Relaxed surfaces of NaGa3Te5 (P213)

Miller indices refer to the conventional cell with roughly a = 10.3 Å. A slab's termination, or an adsorbate's site, needn't be the most stable one. Unless it was free, the lattice is the bulk crystal's, which may come from another functional.

A (221) slab (36 Ga, 12 Na and 60 Te atoms), relaxed in r2SCAN+rVV10 with the first 52 atoms held:
108
Lattice="14.5103 0 0 7.2551 21.7654 0 0 0 28.7957" pbc="T T F"
Ga 4.129 0.482 11.718
Ga 5.476 7.806 11.816
Te 13.36 16.77 11.919
Ga 12.124 10.153 12.003
Te 7.76 12.035 12.001
Na 16.474 15.82 12.119
Ga 9.775 6.571 12.165
Ga 9.604 13.859 12.211
Ga 18.878 20.178 12.304
Ga 5.407 13.024 12.447
Ga 15.789 8.307 12.525
Te 13.648 6.621 12.714
Na 14.51 1.764 12.761
Te 8.501 1.945 12.903
Ga 6.515 3.606 13.004
Te 6.505 18.847 13.189
Na 8.919 9.774 13.829
Te 15.251 13.282 13.763
Ga 13.269 14.967 13.778
Te 6.024 8.647 14.217
Te 1.891 3.937 14.291
Te 14.51 19.597 14.25
Te 4.49 0.575 14.424
Te 10.142 18.507 14.375
Te 12.114 3.095 14.529
Te 10.883 14.051 14.545
Te 12.033 10.388 14.582
Ga 8.363 0.191 14.82
Ga 14.009 4.848 14.76
Na 3.628 6.5 14.755
Te 9.637 6.731 14.759
Te 18.138 20.903 14.83
Te 16.247 9.152 14.931
Te 4.378 12.801 14.899
Te 7.255 15.432 14.915
Te 17.633 16.43 14.962
Ga 4.129 10.155 15.139
Ga 19.986 17.479 15.236
Te 6.105 4.678 15.339
Ga 12.124 19.826 15.423
Te 7.76 21.709 15.421
Na 9.219 3.728 15.539
Ga 2.349 1.767 15.631
Ga 9.775 16.245 15.585
Ga 11.623 8.086 15.724
Ga 12.662 0.932 15.867
Ga 15.789 17.98 15.945
Te 13.648 16.294 16.134
Na 14.51 11.437 16.181
Te 8.501 11.619 16.323
Ga 6.515 13.279 16.424
Te 13.76 6.755 16.609
Te 17.653 20.648 7.447
Te 0.074 0.196 7.471
Te 10.515 18.823 7.887
Te 14.519 17.681 8.009
Ga 19.937 20.876 8.834
Ga 12.694 19.403 8.902
Ga 16.593 19.004 8.98
Ga 8.621 20.32 8.985
Te 6.618 18.505 9.142
Te 15.799 13.826 9.36
Ga 14.187 15.638 9.82
Na 9.078 0.504 10.116
Te 10.361 8.616 10.792
Te 14.527 9.927 10.829
Te 9.1 15.996 10.832
Te 13.467 20.868 10.774
Te 12.122 0.543 10.989
Te 11.652 12.605 11.018
Te 19.324 15.186 11.119
Te 7.362 5.725 11.344
Te 3.156 6.9 11.28
Te 18.262 11.275 11.313
Ga 6.716 16.885 11.344
Te 4.541 3.018 11.37
Na 10.709 18.465 11.352
Ga 15.814 12.157 11.457
Te 16.893 18.746 11.451
Te 9.08 21.144 11.46
Ga 5.611 2.334 16.365
Te 7.939 1.344 17.1
Na 8.848 19.45 17.288
Ga 18.504 20.073 17.542
Te 20.452 18.362 17.621
Te 16.318 13.471 17.739
Te 3.597 2.04 17.916
Te 4.28 9.987 17.882
Te 11.913 19.948 18.019
Te 11.957 12.896 18.146
Na 18.146 16.031 18.185
Te 9.749 16.4 18.18
Te 11.735 0.698 18.302
Ga 12.158 17.359 18.28
Te 10.832 8.693 18.367
Ga 8.792 10.316 18.443
Ga 14.057 14.504 18.366
Te 16.392 18.757 18.356
Ga 12.671 10.546 18.712
Te 6.003 14.098 18.823
Te 14.875 9.485 19.118
Na 14.513 20.989 19.134
Ga 16.765 11.302 19.168
Na 9.022 13.53 19.326
Ga 5.453 11.662 19.646
Te 13.696 16.384 20.101
Te 7.697 10.659 20.652
Te 18.052 11.595 21.376
